Relaxed structures from a DFT study of the reaction Si-H + HF → Si-F + H2 of one molecule with one Si-H bond in hydrogenated amorphous silicon carbonitride (SiCN:H) with 21% H (modelled as Si46N32C26H28)

They can include metastable forms, forms that only their symmetry keeps from distorting, and reference structures, such as a clean host or a free molecule. Many lattices were held, and may come from another functional. Learned potentials proposed many of the starting structures, and made any amorphous part.

A cell of the film with the gas or its products, at a minimum along the reaction's path (26 C, 1 F, 29 H, 32 N and 46 Si atoms), relaxed in r2SCAN+rVV10:
134
Lattice="11.3335 0.0023 -0.0803 0.0021 11.3326 0.0532 -0.0801 0.0533 11.3846" pbc="T T T"
Si 8.59 2.399 -0.035
H 10.335 8.076 0.124
N 0.345 1.2 0.228
C 6.962 3.248 0.16
H 0.479 4.904 0.453
Si 2.588 4.641 0.611
H 6.888 4.202 0.696
H 2.7 10.945 0.838
Si 10.558 4.082 0.873
C 2.544 2.914 1.072
H 8.592 5.651 1.116
N 7.073 0.064 1.293
N 4.917 1.483 1.351
N 9.202 1.563 1.369
Si 6.544 1.831 1.444
C 10.188 10.454 1.467
Si 10.882 1.144 1.673
H 1.577 3.019 1.691
C 9.198 5.013 1.764
Si 8.651 0.016 1.934
N 11.236 3.036 2.009
H 10.559 9.73 2.211
Si 3.745 2.243 2.333
C 2.568 5.517 2.27
H 1.671 6.149 2.363
H 3.417 6.216 2.353
H 6.602 8.228 2.448
H 9.728 5.696 2.46
H 1.979 0.691 2.889
N 2.991 0.822 2.924
N 7.061 2.622 2.851
H 6.136 5.371 2.984
H 8.264 8.328 3.037
Si 8.125 4.096 3.063
H 2.35 8.579 3.348
C 7.211 8.347 3.355
C 11.223 0.941 3.627
N 4.227 3.408 3.632
Si 10.942 2.843 3.664
C 8.299 11.279 3.788
Si 2.745 4.412 3.902
C 6.794 5.153 3.853
N 4.954 10.008 3.954
Si 6.777 10.023 4.123
Si 7.881 1.792 4.164
C 9.18 3.18 4.314
Si 3.789 11.342 4.268
N 2.525 8.513 4.351
Si 10.131 11.021 4.517
C 1.327 3.336 4.566
Si 6.928 6.955 4.591
Si 5.714 3.71 4.69
H 4.682 1.017 4.828
H 2.431 6.501 4.818
Si 4.227 8.68 4.876
N 10.864 9.403 4.913
Si 1.219 1.401 5.029
N 2.94 5.65 5.1
N 5.238 7.24 5.14
N 6.745 2.275 5.443
C 2.28 11.19 5.416
Si 1.351 9.294 5.48
N 8.328 7.269 5.702
Si 9.853 8.244 5.911
N 6.944 10.112 5.851
N 9.691 0.212 6.033
Si 9.015 3.943 6.041
N 10.486 4.791 5.97
Si 4.298 6.04 6.076
Si 0.637 3.882 6.239
N 5.147 4.553 6.174
H 10.9 7.262 6.156
H 10.59 5.613 6.553
C 4.099 9.297 6.569
C 0.471 2.048 6.668
H 3.346 3.098 6.742
Si 8.383 10.603 6.658
N 7.749 4.904 6.897
N 1.551 8.525 6.985
Si 5.685 10.078 7.037
Si 3.09 10.828 7.032
Si 10.194 1.469 7.093
Si 7.376 1.921 7.093
N 8.955 2.62 7.12
Si 8.373 6.439 7.273
H 1.63 5.843 7.385
Si 6.191 4.366 7.535
C 9.173 9.142 7.46
N 7.708 0.323 7.739
C 1.221 4.888 7.718
N 3.874 6.666 7.729
Si 3.084 8.276 7.678
C 3.193 2.746 7.767
H 9.763 6.435 7.76
C 4.642 0.066 7.86
Si 1.661 1.708 8.037
H 10.115 9.437 7.992
C 6.25 2.704 8.189
H 0.287 5.12 8.254
C 1.775 11.193 8.327
Si 4.646 1.81 8.363
N 6.235 9.287 8.501
N 7.639 7.052 8.739
H 6.634 6.886 8.8
Si 7.857 8.784 8.833
C 10.321 0.849 8.857
Si 2.263 3.971 8.916
Si 0.128 10.811 8.861
N 5.566 4.898 9.117
Si 8.666 0.199 9.181
Si 4.332 6.071 9.331
N 3.351 9.091 9.344
Si 4.887 10.026 9.295
H 7.109 1.672 9.586
C 1.296 2.577 9.644
Si 5.898 3.322 9.936
Si 2.155 10.228 9.934
N 4.611 2.111 10.11
H 2.098 6.063 10.096
Si 10.975 2.107 10.154
C 2.847 5.255 10.237
H 4.828 7.182 10.162
N 0.367 9.828 10.219
C 8.503 9.885 10.218
C 7.774 1.199 10.296
H 7.626 6.637 10.325
N 5.44 10.742 10.739
N 9.9 3.328 10.791
Si 7.104 10.977 11.092
C 2.779 0.093 11.166
Si 4.468 0.779 11.209
Si 1.858 1.711 11.207
Si 10.189 9.588 11.219
F 7.352 6.667 11.264

A cell of the film with the gas or its products, at a minimum along the reaction's path (26 C, 1 F, 29 H, 32 N and 46 Si atoms), relaxed in r2SCAN+rVV10:
134
Lattice="11.3335 0.0023 -0.0803 0.0021 11.3326 0.0532 -0.0801 0.0533 11.3846" pbc="T T T"
C 6.863 3.204 0.128
F 10.276 7.964 0.142
N 0.254 1.189 0.202
H 0.217 5.007 0.393
Si 2.653 4.595 0.591
H 6.774 4.147 0.68
Si 10.434 4.099 0.811
H 2.602 10.932 0.811
C 2.462 2.886 1.046
H 8.398 5.577 1.003
H 1.683 8.297 1.011
H 2.42 8.422 0.984
N 6.986 0.032 1.266
N 4.82 1.448 1.323
N 9.109 1.539 1.344
Si 6.448 1.79 1.416
C 10.099 10.428 1.428
Si 10.791 1.146 1.644
H 1.483 3.048 1.644
C 9.022 4.986 1.684
N 11.132 3.059 1.963
Si 8.569 11.32 1.96
C 2.522 5.476 2.238
H 10.477 9.697 2.161
Si 3.653 2.196 2.317
H 9.533 5.73 2.328
H 1.575 6.038 2.265
H 3.305 6.241 2.363
H 6.486 8.215 2.425
N 6.961 2.59 2.819
H 1.883 0.649 2.865
N 2.896 0.774 2.893
Si 8.007 4.074 3.023
H 6.01 5.34 2.972
H 8.163 8.299 2.989
C 7.114 8.32 3.32
H 2.255 8.533 3.328
C 11.13 0.936 3.591
Si 10.852 2.844 3.62
N 4.141 3.364 3.615
C 6.686 5.124 3.827
C 8.213 11.255 3.761
Si 2.669 4.378 3.879
N 4.866 9.977 3.93
Si 7.793 1.77 4.129
Si 6.689 9.994 4.102
Si 3.698 11.305 4.243
C 9.083 3.171 4.268
N 2.436 8.483 4.33
C 1.243 3.311 4.532
Si 10.046 11.002 4.484
Si 6.839 6.928 4.563
Si 5.625 3.676 4.673
H 4.59 0.986 4.793
H 2.348 6.465 4.796
Si 4.137 8.65 4.853
N 10.779 9.384 4.871
Si 1.129 1.38 4.996
N 2.863 5.616 5.077
N 5.15 7.214 5.112
N 6.656 2.245 5.412
C 2.19 11.163 5.391
Si 1.258 9.267 5.452
N 8.238 7.24 5.656
N 6.859 10.076 5.828
N 10.414 4.753 5.936
Si 9.767 8.207 5.863
N 9.613 0.172 6.009
Si 8.937 3.918 6.004
H 10.826 7.226 6.045
Si 4.22 6.014 6.052
Si 0.562 3.853 6.213
N 5.07 4.528 6.157
H 10.501 5.571 6.527
C 4.011 9.266 6.547
C 0.387 2.02 6.64
Si 8.303 10.559 6.636
H 3.262 3.068 6.712
N 7.686 4.882 6.869
N 1.457 8.502 6.962
Si 5.605 10.035 7.02
Si 3.002 10.799 7.007
Si 10.109 1.438 7.061
Si 7.292 1.887 7.059
N 8.869 2.586 7.073
Si 8.312 6.423 7.245
H 1.544 5.821 7.358
C 9.082 9.09 7.431
Si 6.134 4.347 7.504
H 9.734 6.413 7.626
N 7.624 0.289 7.707
C 3.111 2.714 7.737
C 1.145 4.863 7.696
N 3.792 6.64 7.704
Si 2.991 8.248 7.654
C 4.56 11.363 7.89
Si 1.574 1.681 8.011
H 10.028 9.363 7.971
C 6.167 2.677 8.154
H 0.209 5.09 8.231
Si 4.564 1.777 8.329
C 1.685 11.164 8.304
N 6.151 9.251 8.49
N 7.661 7.007 8.728
C 10.231 0.822 8.827
Si 7.766 8.705 8.826
Si 0.031 10.777 8.82
Si 2.192 3.944 8.89
N 5.531 4.885 9.099
Si 8.575 0.162 9.151
H 6.913 6.491 9.186
Si 4.29 6.057 9.287
N 3.256 9.059 9.323
Si 4.798 9.99 9.271
H 7.02 1.637 9.551
C 1.209 2.558 9.614
Si 5.819 3.283 9.899
Si 2.059 10.2 9.91
N 4.527 2.079 10.076
Si 10.882 2.088 10.12
H 2.075 6.033 10.129
H 4.776 7.158 10.145
C 2.824 5.215 10.214
N 0.259 9.803 10.191
C 8.42 9.847 10.197
C 7.678 1.161 10.265
N 9.79 3.293 10.745
N 5.344 10.705 10.722
C 2.683 0.071 11.136
Si 7.012 10.943 11.064
Si 4.374 0.748 11.178
Si 1.766 1.69 11.176
Si 10.098 9.595 11.179
Si 8.417 2.414 11.318

A cell of the film after the reaction, with the volatile product taken out (26 C, 1 F, 27 H, 32 N and 46 Si atoms), relaxed in r2SCAN+rVV10:
132
Lattice="11.3335 0.0023 -0.0803 0.0021 11.3326 0.0532 -0.0801 0.0533 11.3846" pbc="T T T"
Si 8.525 2.382 -0.021
N 0.281 1.206 0.247
C 6.891 3.225 0.173
F 10.293 7.987 0.195
H 0.262 5.012 0.439
Si 2.665 4.618 0.632
H 6.8 4.168 0.725
Si 10.465 4.113 0.857
H 2.635 10.942 0.858
H 8.433 5.598 1.048
C 2.487 2.907 1.09
N 7.012 0.053 1.312
N 4.847 1.47 1.368
N 9.135 1.56 1.39
Si 6.476 1.811 1.462
C 10.126 10.453 1.476
Si 10.817 1.162 1.689
H 1.509 3.062 1.69
C 9.055 5.005 1.729
N 11.159 3.073 2.009
Si 8.594 11.341 2.006
H 10.502 9.719 2.209
C 2.547 5.505 2.277
H 1.609 6.083 2.308
Si 3.68 2.221 2.361
H 9.565 5.748 2.376
H 3.346 6.255 2.397
H 6.514 8.237 2.47
H 1.911 0.673 2.911
N 2.923 0.8 2.941
N 6.988 2.611 2.864
H 6.04 5.362 3.016
H 8.191 8.322 3.035
Si 8.036 4.093 3.068
C 7.142 8.342 3.366
H 2.286 8.564 3.368
C 11.158 0.954 3.638
Si 10.879 2.862 3.666
N 4.167 3.39 3.656
C 8.239 11.276 3.807
Si 2.695 4.404 3.921
C 6.715 5.146 3.871
N 4.894 10 3.977
Si 6.716 10.016 4.148
Si 7.819 1.79 4.175
C 9.111 3.19 4.314
Si 3.726 11.329 4.289
N 2.465 8.506 4.371
Si 10.073 11.021 4.531
C 1.27 3.332 4.577
Si 6.867 6.949 4.608
Si 5.652 3.698 4.716
H 4.617 1.01 4.841
H 2.376 6.489 4.84
Si 4.165 8.672 4.897
N 10.806 9.404 4.918
Si 1.157 1.399 5.041
N 2.89 5.64 5.12
N 5.178 7.236 5.157
C 2.218 11.183 5.436
N 6.683 2.265 5.457
Si 1.286 9.287 5.495
N 8.266 7.26 5.702
Si 9.795 8.226 5.909
N 6.887 10.094 5.874
N 10.441 4.772 5.982
N 9.639 0.191 6.055
Si 8.964 3.937 6.05
Si 4.248 6.035 6.095
H 10.854 7.244 6.091
N 5.096 4.548 6.201
Si 0.588 3.872 6.258
H 10.528 5.589 6.574
C 4.039 9.285 6.592
C 0.415 2.038 6.685
Si 8.33 10.578 6.683
H 3.289 3.084 6.756
N 7.712 4.9 6.915
N 1.486 8.52 7.003
Si 10.136 1.456 7.107
Si 7.319 1.906 7.105
N 8.896 2.605 7.12
Si 5.632 10.053 7.067
Si 3.03 10.817 7.052
Si 8.339 6.442 7.291
H 1.575 5.837 7.402
Si 6.159 4.366 7.549
C 9.11 9.109 7.478
C 1.173 4.881 7.74
H 9.761 6.432 7.672
N 3.82 6.659 7.748
Si 3.019 8.266 7.698
N 7.651 0.308 7.753
C 3.138 2.73 7.781
C 4.585 0.048 7.883
H 10.056 9.382 8.017
Si 1.601 1.697 8.056
C 6.193 2.696 8.2
H 0.237 5.109 8.275
C 1.712 11.18 8.35
Si 4.59 1.794 8.374
N 6.178 9.268 8.536
N 7.689 7.025 8.774
C 10.259 0.839 8.873
Si 2.219 3.961 8.934
Si 7.795 8.723 8.873
Si 0.058 10.792 8.868
N 5.556 4.903 9.144
Si 8.603 0.181 9.197
H 6.939 6.51 9.23
Si 4.315 6.076 9.333
Si 4.827 10.008 9.318
N 3.284 9.077 9.369
H 7.048 1.657 9.597
C 1.238 2.574 9.66
Si 5.844 3.302 9.945
Si 2.088 10.218 9.955
N 4.553 2.098 10.122
Si 10.91 2.105 10.166
H 2.096 6.049 10.162
H 4.8 7.176 10.192
N 0.289 9.82 10.241
C 8.448 9.867 10.244
C 7.706 1.181 10.311
C 2.846 5.234 10.255
N 9.819 3.311 10.79
N 5.373 10.725 10.767
Si 7.04 10.964 11.11
C 2.711 0.086 11.184
Si 4.402 0.767 11.224
Si 1.794 1.707 11.223
Si 10.126 9.615 11.229
